Relaxed surfaces of MnFe3O5 (Cmcm)

Miller indices refer to the conventional cell with roughly a = 2.9 Å, b = 9.9 Å, c = 12.6 Å. A slab's termination, or an adsorbate's site, needn't be the most stable one. Unless it was free, the lattice is the bulk crystal's, which may come from another functional.

A (130) slab with O2H added as an adsorbate (24 Fe, 1 H, 8 Mn and 42 O atoms, net moment 1 μB), relaxed in r2SCAN+U with the first 20 atoms held:
75
Lattice="6.6768 0 0 0 12.5666 0 0 0 23.0308" pbc="T T F"
O 0.869 3.143 6.004
Mn 2.963 3.156 6.197
O 4.696 1.809 6.487
O 4.69 4.481 6.477
Fe 6.663 1.496 6.635
Fe 6.662 4.788 6.633
O 1.832 0.611 6.906
O 1.832 5.679 6.903
Fe 3.975 0.06 6.977
Fe 3.98 6.232 6.979
O 6.11 6.746 6.996
O 6.11 12.105 6.994
Fe 1.138 7.59 7.472
Fe 1.14 11.26 7.471
O 3.212 7.987 7.589
O 3.206 10.869 7.584
O 0.326 9.426 7.763
Mn 4.872 9.435 7.899
O 2.741 3.144 8.26
Mn 4.823 3.142 8.278
O 6.672 1.802 8.626
O 6.662 4.48 8.614
Fe 1.987 1.404 8.729
Fe 1.982 4.877 8.725
O 3.797 0.61 9.102
O 3.79 5.69 9.114
Fe 5.891 6.3 9.124
Fe 5.894 12.552 9.126
O 1.286 6.909 9.311
O 1.279 11.939 9.312
Fe 3.163 7.685 9.601
Fe 3.141 11.148 9.591
O 5.151 10.779 9.72
O 5.147 8.06 9.76
Mn 0.259 9.437 10.063
O 2.352 9.412 10.123
O 4.725 3.138 10.41
Mn 0.141 3.14 10.46
O 1.915 1.788 10.801
O 1.906 4.498 10.765
Fe 3.916 1.416 10.95
Fe 3.915 4.868 10.954
O 5.784 0.614 11.226
O 5.785 5.637 11.198
Fe 1.174 0.013 11.405
Fe 1.148 6.284 11.366
O 3.273 11.964 11.423
O 3.279 6.864 11.499
Fe 5.164 7.713 11.833
Fe 5.089 11.165 11.788
O 0.408 8.062 11.927
O 0.406 10.756 11.897
Mn 2.228 9.347 12.248
O 4.342 9.426 12.247
Mn 2.182 3.167 12.65
O 0.057 3.14 12.775
O 3.868 1.695 12.954
O 3.82 4.581 12.951
Fe 5.99 4.982 13.038
Fe 5.915 1.298 13.069
O 1.131 5.777 13.357
O 0.937 0.451 13.534
Fe 3.068 6.333 13.57
O 5.219 11.907 13.637
Fe 3.078 12.522 13.555
O 5.22 6.775 13.65
O 2.483 8.121 13.895
Fe 0.423 11.047 13.888
O 2.385 10.77 14.065
Fe 0.463 7.7 14.171
Mn 4.166 9.58 14.305
O 6.219 9.412 14.528
O 2.248 6.142 15.713
O 1.005 6.888 15.849
H 2.789 6.596 16.375

A (130) slab with O2H added as an adsorbate (24 Fe, 1 H, 8 Mn and 42 O atoms, net moment 1 μB), relaxed in r2SCAN+U with the first 20 atoms held:
75
Lattice="6.6768 0 0 0 12.5666 0 0 0 23.0308" pbc="T T F"
O 0.869 3.143 6.004
Mn 2.963 3.156 6.197
O 4.696 1.809 6.487
O 4.69 4.481 6.477
Fe 6.663 1.496 6.635
Fe 6.662 4.788 6.633
O 1.832 0.611 6.906
O 1.832 5.679 6.903
Fe 3.975 0.06 6.977
Fe 3.98 6.232 6.979
O 6.11 6.746 6.996
O 6.11 12.105 6.994
Fe 1.138 7.59 7.472
Fe 1.14 11.26 7.471
O 3.212 7.987 7.589
O 3.206 10.869 7.584
O 0.326 9.426 7.763
Mn 4.872 9.435 7.899
O 2.741 3.144 8.26
Mn 4.823 3.142 8.278
O 6.667 1.805 8.624
O 6.669 4.483 8.614
Fe 1.983 1.402 8.73
Fe 1.99 4.875 8.723
O 3.794 0.615 9.105
O 3.814 5.676 9.095
Fe 5.905 6.305 9.12
Fe 5.89 12.551 9.129
O 1.29 6.882 9.347
O 1.276 11.947 9.312
Fe 3.193 7.723 9.576
Fe 3.14 11.157 9.592
O 5.153 8.057 9.743
O 5.146 10.776 9.723
Mn 0.249 9.435 10.076
O 2.351 9.422 10.114
O 4.723 3.149 10.405
Mn 0.136 3.129 10.467
O 1.904 1.797 10.795
O 1.922 4.523 10.772
Fe 3.941 4.883 10.933
Fe 3.909 1.422 10.957
O 5.777 0.623 11.22
O 5.862 5.65 11.193
Fe 1.166 0.013 11.409
Fe 1.233 6.326 11.397
O 3.241 6.875 11.428
O 3.268 11.967 11.425
O 0.424 8.058 11.823
Fe 5.075 11.157 11.802
Fe 5.146 7.688 11.866
O 0.39 10.753 11.9
Mn 2.224 9.345 12.255
O 4.334 9.41 12.254
Mn 2.18 3.199 12.645
O 0.046 3.123 12.773
O 3.84 1.712 12.948
O 3.9 4.586 12.919
Fe 5.912 1.285 13.07
Fe 5.911 4.944 13.061
O 1.072 5.703 13.225
O 0.936 0.445 13.534
O 5.323 6.819 13.631
O 5.213 11.937 13.624
Fe 3.068 12.524 13.555
Fe 3.093 6.304 13.697
O 2.409 8.125 13.946
Fe 0.409 11.04 13.895
O 2.372 10.774 14.062
Fe 0.458 7.699 14.213
Mn 4.108 9.51 14.322
O 6.187 9.423 14.531
O 2.096 6.052 15.784
O 0.822 6.757 15.852
H 2.567 6.485 16.508

A (130) slab with O2H added as an adsorbate (24 Fe, 1 H, 8 Mn and 42 O atoms, net moment 1 μB), relaxed in r2SCAN+U with the first 20 atoms held:
75
Lattice="6.6768 0 0 0 12.5666 0 0 0 23.0308" pbc="T T F"
O 0.869 3.143 6.004
Mn 2.963 3.156 6.197
O 4.696 1.809 6.487
O 4.69 4.481 6.477
Fe 6.663 1.496 6.635
Fe 6.662 4.788 6.633
O 1.832 0.611 6.906
O 1.832 5.679 6.903
Fe 3.975 0.06 6.977
Fe 3.98 6.232 6.979
O 6.11 6.746 6.996
O 6.11 12.105 6.994
Fe 1.138 7.59 7.472
Fe 1.14 11.26 7.471
O 3.212 7.987 7.589
O 3.206 10.869 7.584
O 0.326 9.426 7.763
Mn 4.872 9.435 7.899
O 2.741 3.144 8.26
Mn 4.823 3.142 8.278
O 6.671 1.802 8.624
O 6.663 4.481 8.616
Fe 1.987 1.403 8.726
Fe 1.978 4.879 8.732
O 3.795 0.608 9.101
O 3.79 5.693 9.12
Fe 5.897 6.303 9.125
Fe 5.89 12.552 9.128
O 1.289 6.9 9.312
O 1.274 11.929 9.314
Fe 3.156 7.696 9.593
Fe 3.144 11.147 9.592
O 5.148 10.778 9.726
O 5.137 8.062 9.756
O 2.36 9.414 10.135
Mn 0.277 9.472 10.055
O 4.728 3.133 10.404
Mn 0.144 3.127 10.464
O 1.908 1.785 10.792
O 1.913 4.504 10.784
Fe 3.935 4.85 10.936
Fe 3.913 1.409 10.952
O 5.784 0.629 11.218
O 5.8 5.645 11.192
Fe 1.165 0.011 11.404
Fe 1.144 6.28 11.396
O 3.269 11.968 11.421
O 3.27 6.881 11.496
Fe 5.213 7.756 11.803
Fe 5.067 11.159 11.807
O 0.438 8.084 11.881
O 0.38 10.763 11.896
Mn 2.2 9.322 12.293
O 4.315 9.418 12.274
Mn 2.188 3.151 12.643
O 0.062 3.148 12.769
O 3.846 1.701 12.944
O 3.831 4.586 12.938
Fe 6.018 4.996 13.039
Fe 5.915 1.3 13.066
O 1.137 5.808 13.438
Fe 3.141 6.369 13.431
O 0.948 0.454 13.531
Fe 3.074 12.499 13.55
O 5.204 6.804 13.591
O 5.215 11.965 13.621
Fe 0.401 11.061 13.887
O 2.474 8.038 14.027
O 2.365 10.732 14.034
Fe 0.442 7.695 14.295
Mn 4.131 9.481 14.35
O 6.184 9.467 14.537
O 0.189 6.985 16.023
O 0.955 8.017 16.689
H 0.27 8.685 16.846

A (130) slab with O2H added as an adsorbate (24 Fe, 1 H, 8 Mn and 42 O atoms, net moment 1 μB), relaxed in r2SCAN+U with the first 20 atoms held:
75
Lattice="6.6768 0 0 0 12.5666 0 0 0 23.0308" pbc="T T F"
O 0.869 3.143 6.004
Mn 2.963 3.156 6.197
O 4.696 1.809 6.487
O 4.69 4.481 6.477
Fe 6.663 1.496 6.635
Fe 6.662 4.788 6.633
O 1.832 0.611 6.906
O 1.832 5.679 6.903
Fe 3.975 0.06 6.977
Fe 3.98 6.232 6.979
O 6.11 6.746 6.996
O 6.11 12.105 6.994
Fe 1.138 7.59 7.472
Fe 1.14 11.26 7.471
O 3.212 7.987 7.589
O 3.206 10.869 7.584
O 0.326 9.426 7.763
Mn 4.872 9.435 7.899
O 2.741 3.144 8.26
Mn 4.823 3.142 8.278
O 6.667 1.805 8.623
O 6.672 4.484 8.613
Fe 1.982 1.402 8.729
Fe 1.992 4.877 8.726
O 3.791 0.614 9.103
O 3.819 5.681 9.096
Fe 5.912 6.311 9.119
Fe 5.886 12.553 9.132
O 1.295 6.879 9.347
O 1.272 11.938 9.313
Fe 3.189 7.726 9.574
Fe 3.142 11.154 9.592
O 5.148 8.059 9.747
O 5.142 10.778 9.727
O 2.358 9.421 10.122
Mn 0.264 9.462 10.065
O 4.722 3.147 10.4
Mn 0.135 3.128 10.469
O 1.901 1.797 10.791
O 1.932 4.529 10.78
Fe 3.951 4.876 10.926
Fe 3.907 1.417 10.955
O 5.778 0.635 11.215
O 5.888 5.639 11.183
Fe 1.159 0.014 11.408
Fe 1.227 6.328 11.405
O 3.24 6.875 11.429
O 3.264 11.971 11.423
Fe 5.173 7.725 11.848
O 0.439 8.072 11.795
Fe 5.059 11.154 11.814
O 0.371 10.76 11.901
Mn 2.205 9.329 12.287
O 4.314 9.408 12.278
Mn 2.189 3.181 12.64
O 0.053 3.128 12.768
O 3.827 1.715 12.943
O 3.919 4.589 12.905
Fe 5.91 1.293 13.068
Fe 5.937 4.953 13.055
O 1.087 5.73 13.268
O 0.937 0.45 13.534
Fe 3.161 6.35 13.568
O 5.329 6.832 13.593
O 5.205 11.975 13.615
Fe 3.06 12.509 13.551
Fe 0.387 11.054 13.896
O 2.41 8.072 14.026
O 2.351 10.751 14.041
Fe 0.434 7.714 14.301
Mn 4.081 9.457 14.362
O 6.151 9.468 14.55
O 0.3 6.905 16.001
O 1.007 7.904 16.775
H 0.27 8.469 17.049

A (130) slab with O2H added as an adsorbate (24 Fe, 1 H, 8 Mn and 42 O atoms, net moment 1 μB), relaxed in r2SCAN+U with the first 20 atoms held:
75
Lattice="6.6768 0 0 0 12.5666 0 0 0 23.0308" pbc="T T F"
O 0.869 3.143 6.004
Mn 2.963 3.156 6.197
O 4.696 1.809 6.487
O 4.69 4.481 6.477
Fe 6.663 1.496 6.635
Fe 6.662 4.788 6.633
O 1.832 0.611 6.906
O 1.832 5.679 6.903
Fe 3.975 0.06 6.977
Fe 3.98 6.232 6.979
O 6.11 6.746 6.996
O 6.11 12.105 6.994
Fe 1.138 7.59 7.472
Fe 1.14 11.26 7.471
O 3.212 7.987 7.589
O 3.206 10.869 7.584
O 0.326 9.426 7.763
Mn 4.872 9.435 7.899
O 2.741 3.144 8.26
Mn 4.823 3.142 8.278
O 6.674 1.804 8.627
O 6.662 4.482 8.604
Fe 1.991 1.402 8.731
Fe 1.984 4.87 8.725
O 3.805 0.614 9.104
O 3.792 5.691 9.115
Fe 5.89 6.313 9.094
Fe 5.901 12.552 9.124
O 1.285 11.942 9.312
O 1.277 6.902 9.351
Fe 3.177 7.702 9.582
Fe 3.151 11.157 9.588
O 5.134 8.068 9.741
O 5.159 10.778 9.713
Mn 0.266 9.444 10.063
O 2.36 9.417 10.111
O 4.731 3.151 10.415
Mn 0.138 3.127 10.481
O 1.931 1.788 10.798
O 1.885 4.524 10.752
Fe 3.929 1.42 10.959
Fe 3.959 4.885 10.968
O 5.797 0.604 11.22
O 5.832 5.71 11.155
Fe 1.19 0.01 11.404
Fe 1.111 6.268 11.365
O 3.287 11.96 11.424
O 3.223 6.865 11.479
Fe 5.166 7.687 11.821
Fe 5.102 11.16 11.783
O 0.426 8.063 11.866
O 0.421 10.747 11.889
Mn 2.255 9.352 12.24
O 4.36 9.413 12.23
Mn 2.172 3.176 12.649
O 0.09 3.075 12.767
O 3.742 4.572 12.921
O 3.9 1.681 12.958
Fe 5.938 1.278 13.071
Fe 5.919 4.875 13.151
O 1.198 5.85 13.237
O 0.957 0.422 13.541
Fe 3.107 6.354 13.578
O 5.196 6.803 13.627
O 5.236 11.879 13.634
Fe 3.097 12.519 13.553
O 2.483 8.136 13.907
Fe 0.447 11.032 13.88
Fe 0.47 7.684 14.14
O 2.409 10.765 14.057
Mn 4.188 9.572 14.291
O 6.244 9.396 14.513
O 2.226 6.077 15.67
O 0.957 6.782 15.793
H 2.732 6.528 16.36

A (130) slab with O2H added as an adsorbate (24 Fe, 1 H, 8 Mn and 42 O atoms, net moment 1 μB), relaxed in r2SCAN+U with the first 20 atoms held:
75
Lattice="6.6768 0 0 0 12.5666 0 0 0 23.0308" pbc="T T F"
O 0.869 3.143 6.004
Mn 2.963 3.156 6.197
O 4.696 1.809 6.487
O 4.69 4.481 6.477
Fe 6.663 1.496 6.635
Fe 6.662 4.788 6.633
O 1.832 0.611 6.906
O 1.832 5.679 6.903
Fe 3.975 0.06 6.977
Fe 3.98 6.232 6.979
O 6.11 6.746 6.996
O 6.11 12.105 6.994
Fe 1.138 7.59 7.472
Fe 1.14 11.26 7.471
O 3.212 7.987 7.589
O 3.206 10.869 7.584
O 0.326 9.426 7.763
Mn 4.872 9.435 7.899
O 2.741 3.144 8.26
Mn 4.823 3.142 8.278
O 6.662 1.799 8.624
O 6.667 4.481 8.621
Fe 1.979 1.411 8.724
Fe 1.981 4.879 8.73
O 3.781 0.613 9.104
O 3.807 5.688 9.115
Fe 5.916 6.316 9.129
Fe 5.875 12.556 9.129
O 1.307 6.885 9.304
O 1.261 11.906 9.315
Fe 3.19 7.656 9.555
Fe 3.129 11.168 9.607
O 5.117 10.788 9.729
O 5.171 8.08 9.756
Mn 0.232 9.477 10.082
O 2.368 9.396 10.204
O 4.721 3.157 10.408
Mn 0.133 3.103 10.478
O 1.884 1.779 10.776
O 1.937 4.494 10.782
Fe 3.878 1.447 10.954
Fe 3.926 4.884 10.974
O 5.743 0.626 11.229
O 5.775 5.703 11.216
Fe 1.162 6.229 11.403
O 3.248 11.998 11.431
Fe 1.146 12.563 11.401
O 3.284 6.964 11.453
Fe 5.045 11.198 11.796
Fe 5.16 7.683 11.865
O 0.519 8.107 11.852
O 0.326 10.776 11.889
Mn 2.333 8.918 12.111
O 4.213 9.414 12.271
O 0.046 3.128 12.749
Mn 2.167 3.248 12.683
O 3.837 1.747 12.95
O 3.859 4.613 12.952
Fe 5.885 1.302 13.072
Fe 5.955 4.979 13.063
O 1.03 5.734 13.417
O 0.891 0.454 13.516
Fe 3.029 0.037 13.571
O 5.298 6.872 13.633
O 5.154 11.9 13.643
Fe 3.073 6.319 13.738
O 2.353 8.207 13.813
Fe 0.509 11.012 13.866
Fe 0.4 7.698 14.212
O 2.408 10.9 14.245
Mn 4.198 9.877 14.331
O 6.198 9.47 14.507
O 2.221 6.326 15.83
O 0.946 7.031 15.931
H 2.73 6.81 16.493

A (130) slab (24 Fe, 8 Mn and 40 O atoms, net moment 2 μB), relaxed in r2SCAN+U with the first 20 atoms held:
72
Lattice="6.6768 0 0 0 12.5666 0 0 0 23.0308" pbc="T T F"
O 0.869 3.143 6.004
Mn 2.963 3.156 6.197
O 4.696 1.809 6.487
O 4.69 4.481 6.477
Fe 6.663 1.496 6.635
Fe 6.662 4.788 6.633
O 1.832 0.611 6.906
O 1.832 5.679 6.903
Fe 3.975 0.06 6.977
Fe 3.98 6.232 6.979
O 6.11 6.746 6.996
O 6.11 12.105 6.994
Fe 1.138 7.59 7.472
Fe 1.14 11.26 7.471
O 3.212 7.987 7.589
O 3.206 10.869 7.584
O 0.326 9.426 7.763
Mn 4.872 9.435 7.899
O 2.741 3.144 8.26
Mn 4.823 3.142 8.278
O -0.001 1.803 8.624
O 6.663 4.482 8.603
Fe 1.991 1.403 8.73
Fe 1.983 4.877 8.728
O 3.803 0.611 9.102
O 3.796 5.691 9.119
Fe 5.899 6.319 9.091
Fe 5.902 12.553 9.126
O 1.28 6.889 9.349
O 1.282 11.929 9.315
Fe 3.159 7.709 9.578
Fe 3.158 11.156 9.591
O 5.123 8.069 9.734
O 5.164 10.781 9.722
O 2.376 9.423 10.135
Mn 0.29 9.485 10.059
O 4.737 3.143 10.406
Mn 0.143 3.125 10.48
O 1.93 1.789 10.789
O 1.887 4.531 10.763
Fe 3.967 4.859 10.95
Fe 3.931 1.41 10.957
O 5.844 5.701 11.135
O 5.803 0.629 11.209
Fe 1.188 0.013 11.409
Fe 1.099 6.246 11.403
O 3.29 11.964 11.424
O 3.217 6.885 11.475
Fe 5.192 7.725 11.78
O 0.446 8.076 11.803
Fe 5.098 11.166 11.809
O 0.407 10.76 11.906
Mn 2.268 9.38 12.302
O 4.367 9.418 12.262
Mn 2.19 3.134 12.649
O 0.098 3.105 12.77
O 3.878 1.694 12.944
O 3.751 4.562 12.897
Fe 5.948 1.297 13.062
Fe 5.962 4.923 13.137
O 1.224 5.915 13.327
Fe 3.184 6.392 13.434
O 0.98 0.453 13.541
O 5.172 6.8 13.552
O 5.246 11.969 13.62
Fe 3.106 12.5 13.554
Fe 0.425 11.07 13.903
Fe 0.51 7.882 13.998
O 2.39 10.743 14.029
O 2.598 8.074 14.094
Mn 4.186 9.461 14.362
O 6.208 9.497 14.591
